Relaxed structures: amorphous Si57Al35Zr8 oxynitride with 55% N

A learned potential made each cell by melting and quenching, and DFT then relaxed it at 0 K.

A cell of the glass, with its volume free (Al15N33O27Si24Zr3), relaxed in r2SCAN+rVV10:
102
Lattice="10.5971 0 0 0 10.5971 0 0 0 10.5971" pbc="T T T"
O 3.215 10.439 0.101
Al 8.597 1.327 0.363
O 2.322 6.87 0.432
O 3.755 2.622 0.635
Si 10.407 3.783 0.843
N 6.252 6.471 0.842
N 8.92 10.141 0.84
Si 5.378 7.993 0.913
O 1.472 3.748 0.961
Zr 0.433 6.649 1.025
N 5.828 9.617 1.026
N 9.797 2.32 1.288
N 6.972 1.525 1.481
Si 10.539 9.662 1.503
N 9.913 5.035 1.813
Al 7.329 10.124 1.885
N 10.172 8.133 2.133
N 3.957 5.009 2.2
Si 5.411 5.892 2.2
N 4.455 7.536 2.363
N 0.691 0.146 2.581
Si 10.289 1.545 2.647
Zr 2.916 3.23 2.616
O 1.521 6.181 2.887
Si 3.132 6.403 2.865
Si 7.493 2.128 3.016
O 7.779 8.97 3.138
Si 8.97 4.924 3.178
O 8.844 1.203 3.325
N 7.589 3.835 3.262
O 0.877 2.376 3.446
O 8.504 6.433 3.435
Si 9.023 7.963 3.422
N 3.315 1.384 3.581
N 6.04 6.075 3.779
Si 1.715 0.899 3.882
Si 5.01 7.476 4.114
O 6.611 1.448 4.35
O 2.345 4.17 4.402
Si 6.438 4.521 4.43
Al 1.015 5.316 4.449
O 9.974 4.534 4.478
N 5.02 3.573 4.581
N 3.575 6.649 4.553
Al 4.71 1.744 4.766
O 9.794 8.116 4.836
N 5.333 8.961 4.854
Al 3.808 4.823 5.196
N 1.088 0.592 5.434
N 8.993 2.21 5.719
Si 7.629 1.209 5.811
O 7.343 4.742 5.758
N 1.18 6.439 5.792
Si 6.683 8.928 5.985
N 7.887 10.145 6.006
Si 10.366 7.216 6.118
Si 10.464 1.522 6.249
Al 9.087 4.081 6.159
O 7.37 7.506 6.183
O 2.867 8.886 6.242
Si 4.356 9.611 6.252
N 4.358 0.759 6.351
Al 2.758 6.883 6.538
O 9.378 5.991 6.581
Al 1.286 9.875 6.799
N 3.877 5.36 6.888
O 6.678 1.783 7.008
Al 7.669 6.003 7.121
O 0.267 2.784 7.324
N 10.58 8.476 7.27
N 5.571 9.117 7.327
Al 9.073 9.635 7.335
N 10.289 0.404 7.581
Si 5.249 1.4 7.701
O 8.382 4.26 7.817
O 4.8 2.933 8.283
Si 3.93 4.426 8.274
O 2.356 7.143 8.363
O 2.013 9.779 8.455
Si 10.474 1.75 8.64
N 6.971 6.521 8.718
Al 6.377 8.222 8.651
O 2.481 3.972 8.828
O 8.09 9.118 8.8
Al 0.96 8.126 8.871
N 5.382 0.718 9.315
N 8.887 2.005 9.299
Si 8.519 3.679 9.292
N 4.599 5.28 9.613
N 1.24 1.54 9.686
Al 3.475 6.798 9.694
O 10.156 7.309 9.833
O 9.967 4.26 9.938
Si 6.275 5.561 9.893
N 4.745 8.262 9.888
Si 1.794 10.547 9.884
N 7.048 4.01 10.143
Al 9.28 8.871 10.079
Al 2.305 2.951 10.174
Si 4.756 10.03 10.286
Zr 5.613 2.499 10.488
N 0.634 9.442 10.507

A cell of the glass, with its volume free (Al14N32O27Si23Zr4), relaxed in r2SCAN+rVV10:
100
Lattice="10.481 0 0 0 10.481 0 0 0 10.481" pbc="T T T"
N 8.462 6.135 0.094
O 4.412 9.885 0.168
Si 1.212 3.773 0.285
O 0.244 7.821 0.485
O 1.592 10.117 0.541
N 0.464 2.198 0.553
N 5.546 4.981 0.635
Si 10.058 6.227 0.604
N 7.156 8.804 0.617
Al 3.027 8.908 0.586
O 3.074 1.737 0.822
Si 1.659 1.124 1.305
O 8.518 3.54 1.322
O 2.212 4.368 1.369
Zr 7.383 5.22 1.531
N 6.578 1.786 1.764
O 5.144 8 1.903
Zr 4.024 4.539 2.093
N 0.059 6.157 2.221
N 2.644 8.244 2.233
Si 6.735 8.311 2.165
Al 0.952 7.728 2.256
Si 7.933 2.672 2.577
O 4.315 0.484 3.036
Si 5.899 0.781 2.982
N 7.264 6.941 3.031
N 1.677 0.984 3.096
Si 3.998 7.72 3.071
N 6.77 9.746 3.093
N 8.98 1.368 3.166
O 3.959 6.09 3.257
N 3.925 3.106 3.493
N 7.492 4.168 3.504
O 0.261 3.551 3.616
Si 3.269 1.556 3.701
Al 0.221 5.208 3.719
O 0.45 8.681 3.773
Si 8.043 0.152 3.931
Al 0.092 1.919 3.881
Si 7.592 5.678 4.263
N 6.722 1.252 4.504
N 4.563 8.422 4.543
N 9.243 6.304 4.659
Si 9.686 8.076 4.71
Al 1.259 10.164 4.657
N 8.561 9.257 4.77
Zr 6.608 8.174 5.059
Al 4.153 3.27 5.29
N 1.159 5.705 5.262
N 3.328 1.576 5.433
N 0.273 1.021 5.498
N 6.665 6.17 5.595
Si 6.891 2.25 5.878
O 5.795 3.504 5.982
O 3.802 4.89 6.004
Si 10.21 6.139 6.099
Si 4.007 8.716 6.102
N 2.362 9.436 6.08
N 10.314 7.863 6.33
N 8.479 2.717 6.399
Si 2.259 5.267 6.441
Si 9.686 1.464 6.736
Si 3.176 0.532 6.766
Al 5.539 5.298 6.77
O 6.819 9.11 6.797
O 1.724 3.817 6.979
O 4.427 7.387 6.968
N 4.512 10.022 7.142
O 6.392 1.385 7.153
Al 1.466 8.186 7.234
O 8.932 0.172 7.312
O 9.69 5.355 7.39
O 2.158 6.535 7.52
Al 9.393 9.004 7.498
Si 6.133 10.352 7.572
N 2.677 1.388 8.137
Si 1.571 2.668 8.082
Zr 8.558 3.902 8.102
N 10.389 2.223 8.278
N 6.818 5.068 8.424
O 0.588 9.168 8.358
O 4.367 5.257 8.547
Al 3.932 6.994 8.652
N 8.453 8.249 8.806
Al 7.387 6.815 9.235
N 6.582 10.387 9.289
O 5.598 7.648 9.363
N 5.254 2.746 9.529
O 2.195 3.418 9.454
Si 5.491 4.437 9.491
Al 3.585 2.062 9.649
O 8.213 2.333 9.615
O 2.86 7.921 9.639
Si 8.083 9.521 9.839
Si 9.726 1.646 9.882
Al 0.321 9.313 10.05
N 9.413 0.019 10.225
O 0.248 4.956 10.213
Si 5.718 9.101 10.185
Al 6.585 1.751 10.335

A cell of the glass, with its volume free (Al15N33O27Si24Zr3), relaxed in r2SCAN+rVV10:
102
Lattice="10.5344 0 0 0 10.5344 0 0 0 10.5344" pbc="T T T"
Si 6.241 2.866 0.329
N 7.535 1.745 0.39
Si 7.274 5.764 0.454
N 2.716 2.683 0.571
O 8.934 5.373 0.554
Si 2.775 0.839 0.726
O 2.169 7.232 0.671
Al 0.98 3.533 0.885
O 1.314 0.199 0.955
Si 9.128 1.279 1.023
Si 3.768 7.072 1.078
N 10.107 2.551 1.638
N 5.318 3.409 1.63
O 4.091 8.515 1.684
N 6.712 8.602 1.692
Al 8.65 8.768 1.818
N 3.931 0.939 1.945
N 0.872 5.089 1.866
O 9.825 7.278 1.861
Si 3.834 2.642 2.008
Si 9.768 5.585 2.01
N 6.644 5.982 2.041
Al 1.053 7.416 2.018
N 3.917 5.777 2.15
N 9.474 10.48 2.163
Si 5.369 4.928 2.519
Si 0.682 10.492 2.451
O 1.152 8.995 2.846
Zr 5.054 9.929 2.845
Si 6.742 7.488 3.026
N 8.913 4.736 3.145
Al 2.36 5.295 3.127
O 6.741 0.328 3.16
Si 9.663 3.194 3.226
N 3.032 3.45 3.286
O 1.36 0.98 3.436
O 1.556 6.807 3.624
O 8.21 8.057 3.597
N 8.408 2.385 4.059
N 5.679 4.342 4.14
Zr 8.421 0.368 4.159
Al 1.91 2.286 4.445
O 0.315 3.149 4.444
Al 7.575 4.11 4.403
N 5.637 7.717 4.381
O 4.307 10.439 4.636
Si 4.102 3.922 4.694
Al 1.287 8.263 4.659
O 3.349 5.4 4.944
N 10.481 9.442 5.253
N 3.459 2.712 5.628
N 2.834 8.366 5.634
N 7.484 9.718 5.626
O 10.119 6.753 5.724
Al 3.991 6.9 5.672
Al 9.125 8.239 5.842
Si 6.419 8.397 5.77
N 8.462 4.371 5.944
O 1.483 1.283 6.04
Al 9.571 2.887 5.997
Si 3.848 9.673 5.965
N 9.314 1.016 6.389
Si 0.275 0.106 6.469
O 7.427 7.299 6.472
Si 9.637 5.409 6.563
Si 2.865 1.838 6.885
N 5.188 8.977 6.882
Si 8.126 10.414 7.048
N 0.183 4.072 7.125
N 3.657 0.351 7.294
N 4.569 6.528 7.517
N 8.822 9.001 7.767
N 0.731 10.278 8.04
N 9.222 6.021 8.119
N 7.076 0.628 8.155
Al 8.025 7.349 8.223
Al 5.404 10.488 8.226
N 2.553 2.781 8.286
Si 1.391 4.134 8.3
Si 4.646 8.021 8.407
O 8.446 2.748 8.475
Al 2.407 10.09 8.523
N 2.126 5.644 8.685
O 2.98 8.417 8.695
Si 3.827 5.685 8.785
Zr 9.147 4.406 9.197
Al 9.949 9.508 9.173
Si 8.034 1.429 9.276
O 4.357 4.312 9.402
Al 1.673 7.298 9.44
N 5.575 9.078 9.422
Si 3.667 2.86 9.595
O 0.522 3.802 9.73
O 3.224 0.38 9.817
O 5.157 2.105 9.802
N 7.123 6.969 9.849
O 0.289 8.185 9.837
O 9.491 0.772 9.934
O 4.304 6.75 10.039
O 6.935 4.284 10.289
Si 6.801 8.537 10.493
O 8.373 9.165 10.519

A cell of the glass, with its volume free (Al14N32O25Si23Zr3), relaxed in r2SCAN+rVV10:
97
Lattice="10.3451 0 0 0 10.3451 0 0 0 10.3451" pbc="T T T"
Zr 5.253 0.771 0.119
O 7.183 9.966 0.079
N 3.54 1.98 0.242
N 7.092 4.962 0.214
Si 4.256 7.733 0.425
N 8.369 7.737 0.404
O 1.333 3.41 0.78
Si 7.12 6.652 0.852
O 4.734 9.223 0.897
Si 8.194 3.887 1.034
N 1.027 0.902 1.182
Si 2.188 2.119 1.24
Si 0.792 4.869 1.16
O 9.504 4.837 1.333
N 1.042 8.04 1.324
Al 9.66 8.4 1.574
Si 7.49 0.024 1.698
N 6.42 1.296 1.692
O 3.682 7.438 2.003
N 9.131 10.184 2.027
Si 0.201 0.609 2.633
N 6.832 6.661 2.588
Al 1.997 7.047 2.571
N 7.567 3.719 2.748
Al 4.71 8.98 2.712
N 1.31 5.262 2.781
N 2.597 2.533 2.926
O 4.619 4.933 2.942
O 3.732 0.055 2.975
N 6.697 9.404 2.975
Al 6.461 2.267 3.148
O 9.165 7.585 3.132
O 10.234 2.185 3.181
Al 6.329 5.109 3.419
Si 7.554 7.919 3.472
Si 3.784 3.74 3.568
Si 3.657 1.36 3.835
Al 1.139 3.559 3.79
N 4.906 2.514 3.934
Al 8.827 2.924 3.926
O 0.837 10.206 3.944
O 1.412 7.535 4.216
Zr 10.12 6.148 4.357
O 4.747 8.504 4.377
N 7.643 1.462 4.496
Si 7.049 10.069 4.689
N 9.96 4.001 4.936
N 2.646 3.956 4.959
N 7.688 8.531 5.065
O 6.537 5.039 5.176
Al 1.16 9.025 5.21
O 3.852 6.365 5.417
O 3.363 1.229 5.455
Si 4.047 7.928 5.641
Si 3.211 2.686 6.237
Si 3.19 5.114 6.177
N 9.736 6.736 6.161
O 2.706 8.705 6.226
N 6.395 0.219 6.256
Si 7.482 1.6 6.277
Al 8.72 8.207 6.542
O 1.508 2.295 6.609
N 4.437 3.932 6.588
Si 6.111 4.389 6.613
O 10.282 9.297 6.585
O 8.97 1.377 6.904
N 7.289 3.15 7.009
Zr 9.911 3.226 6.959
O 4.97 8.184 6.976
N 2.087 5.481 7.37
Si 6.082 9.349 7.481
Al 0.331 6.166 7.664
O 6.268 5.398 7.926
O 3.279 2.262 8.037
N 7.556 8.666 7.993
Si 1.782 1.492 8.086
O 9.713 4.738 8.097
Al 3.35 9.019 8.106
Si 0.381 9.375 8.244
N 1.91 10.196 8.277
O 4.937 9.905 8.573
N 0.501 7.739 8.671
O 0.541 2.136 8.857
Al 7.41 2.896 8.952
Al 2.783 5.648 9.06
N 5.753 2.344 9.2
Si 4.211 2.961 9.348
N 9.595 10.014 9.349
N 4.212 4.638 9.526
Si 5.752 5.386 9.5
N 3.091 7.66 9.494
Si 8.223 8.99 9.544
Si 1.357 7.462 10.127
Al 9.992 1.302 10.222
N 1.425 5.774 10.25
N 8.578 2.578 10.336
N 5.649 6.928 10.273

A cell of the glass, with its volume free (Al15N33O27Si24Zr3), relaxed in r2SCAN+rVV10:
102
Lattice="10.5165 0 0 0 10.5165 0 0 0 10.5165" pbc="T T T"
Al 4.817 7.844 0.07
O 8.071 5.928 0.403
O 8.166 2.704 0.673
N 5.569 9.439 0.703
N 10.501 1.482 0.852
Al 0.635 3.228 1.175
N 7.421 0.377 1.423
Zr 1.78 0.539 1.35
Si 2.189 7.798 1.437
N 0.842 8.909 1.378
Si 8.926 1.462 1.512
O 2.314 2.641 1.46
N 5.444 6.715 1.467
O 1.67 6.196 1.641
N 5.345 3.281 1.681
Si 7.15 6.442 1.659
Si 6.734 9.273 1.976
Al 5.925 1.439 2.146
N 7.801 7.955 2.134
Si 3.733 2.716 2.254
N 3.349 8.231 2.524
N 4.106 1.059 2.561
N 0.046 4.235 2.628
O 7.391 5.299 2.786
Si 4.805 7.436 2.881
Si 0.674 5.782 2.985
Al 6.422 3.938 3.145
N 9.328 1.715 3.155
Si 0.421 9.013 3.23
N 0.003 7.271 3.336
O 3.458 3.866 3.377
N 5.664 9.076 3.428
Al 3.74 9.879 3.358
N 1.654 10.213 3.453
N 6.701 2.086 3.716
Al 8.787 7.754 3.667
Si 10.291 3.032 3.842
N 9.542 9.455 4.09
O 1.58 5.488 4.362
N 5.081 6.802 4.433
Si 8.231 1.794 4.473
N 1.296 2.724 4.616
Si 2.378 4.02 4.584
O 5.731 4.073 4.788
Si 6.045 8.143 4.931
N 9.064 3.202 5.032
Al 5.567 2.358 5.129
O 3.555 9.826 5.095
N 7.711 8.032 5.175
Zr 1.951 0.749 5.279
O 3.87 1.973 5.498
Al 4.864 5.355 5.544
Si 8.585 9.603 5.49
O 9.129 5.826 5.559
N 8.016 0.65 5.709
O 3.231 4.667 5.833
Si 9.112 4.365 6.225
O 5.506 8.591 6.473
Zr 1.811 6.256 6.72
Al 8.993 7.196 6.653
Al 3.767 9.276 6.713
N 0.854 0.021 6.766
O 5.905 1.684 6.779
N 0.342 7.575 6.991
Si 4.271 1.644 7.112
O 7.735 4.13 7.061
O 0.017 4.344 7.104
N 5.573 5.741 7.166
N 3.329 7.535 7.202
N 8.835 9.104 7.172
Si 0.047 9.211 7.428
Al 7.451 0.941 7.498
N 3.426 0.323 7.591
Si 4.955 7.229 7.646
O 4.1 3.063 7.84
Si 6.904 5.148 8.039
N 8.092 6.489 8.233
Al 1.774 0.593 8.541
O 8.381 1.968 8.549
N 2.031 5.113 8.517
Al 7.376 8.583 8.61
N 1.561 2.531 8.653
Si 0.504 3.928 8.7
Si 2.913 3.605 8.794
N 6.839 10.308 8.778
N 5.687 7.719 9.032
O 0.451 9.589 9.013
O 9.438 4.15 9.295
N 6.658 4.047 9.438
Si 8.179 3.155 9.593
Si 8.886 6.635 9.737
O 8.67 8.318 9.94
O 0.034 6.828 9.984
O 3.899 3.875 10.108
O 2.484 0.169 10.156
Al 1.658 5.934 10.196
Si 6.3 0.155 10.281
O 5.561 1.651 10.305
Al 10.387 8.654 10.348
Si 5.419 3.328 10.423
O 0.922 4.352 10.443
O 2.887 7.401 10.478

A cell of the glass, with its volume free (Al14N32O27Si23Zr4), relaxed in r2SCAN+rVV10:
100
Lattice="10.4485 0 0 0 10.4485 0 0 0 10.4485" pbc="T T T"
O 9.06 4.923 0.055
O 9.36 9.963 0.082
Si 6.89 6.612 0.202
O 6.686 10.415 0.334
O 4.181 4.153 0.351
N 8.329 7.546 0.49
N 3.516 1.529 0.612
Al 6.181 3.746 0.616
Zr 0.387 0.663 0.733
Zr 0.513 4.468 0.659
Al 1.052 7.567 0.773
O 4.078 9.342 0.962
Si 4.273 7.723 1.102
Si 3.392 3.057 1.322
N 6.749 5.393 1.407
N 2.718 7.135 1.41
O 0.088 6.288 1.592
Al 8.973 8.91 1.589
Si 3.748 0.276 1.709
Al 8.723 5.863 1.799
N 0.47 9.042 1.813
Al 6.936 0.467 1.922
N 1.915 3.626 1.945
N 9.686 1.534 2.178
N 6.924 2.425 2.196
O 5.16 0.609 2.505
O 9.168 4.221 2.535
O 2.4 0.11 2.651
O 4.754 7.134 2.684
N 4.209 3.186 2.823
Si 8.609 2.728 2.862
N 8.024 9.767 2.931
Al 6.337 6.182 3.125
Si 3.051 6.92 3.085
O 7.957 6.975 3.108
Si 5.506 2.19 3.235
Si 1.365 9.344 3.267
Si 2.712 3.868 3.45
O 2.807 5.475 3.736
Al 9.321 0.449 3.775
N 2.338 8.143 4.072
O 6.224 4.811 4.161
Al 7.764 8.449 4.307
N 8.562 2.026 4.521
N 0.235 9.778 4.469
N 5.482 1.697 4.789
N 2.325 3.028 4.845
O 6.218 7.759 4.799
O 9.103 7.681 5.338
Al 4.011 2.452 5.546
Al 7.048 1.408 5.641
O 0.123 4.498 5.599
O 7.845 9.929 5.596
Si 6.587 4.607 5.718
O 8.275 4.972 5.681
Si 10.334 8.713 5.784
O 4.532 4.135 5.933
N 3.805 6.929 5.912
Si 2.398 7.893 5.865
Si 5.198 7.961 6.038
O 4.697 9.513 5.964
Si 1.473 3.737 6.08
Al 9.665 6.073 6.062
Zr 9.073 3.153 6.371
N 0.873 7.245 6.393
O 3.312 1.308 6.622
N 6.827 3.16 6.555
O 6.185 5.916 6.6
Si 3.821 5.387 6.681
O 2.271 4.882 6.902
N 2.397 9.198 7.071
Si 3.767 10.293 7.098
O 0.823 2.687 7.239
N 10.078 9.672 7.162
Si 8.372 10.057 7.229
N 7.879 1.212 7.38
O 5.535 7.868 7.685
N 9.617 6.053 7.958
Si 7.168 2.599 8.205
Si 5.799 6.276 8.155
Si 1.056 9.536 8.164
N 4.316 5.535 8.295
N 8.616 3.489 8.396
Si 0.704 6.585 8.403
N 7.775 9.003 8.362
N 4.593 0.129 8.544
Si 1.428 2.108 8.712
O 2.935 2.866 8.838
Si 8.612 5.062 8.925
N 1.317 0.473 9.073
N 7.081 5.835 9.131
Al 3.185 4.657 9.33
N 0.621 8.122 9.286
Al 4.417 1.743 9.387
Zr 5.988 9.328 9.358
N 6.041 2.702 9.484
N 1.512 5.501 9.529
Al 9.089 8.484 9.469
O 0.598 2.645 10.04
N 5.441 7.466 10.402
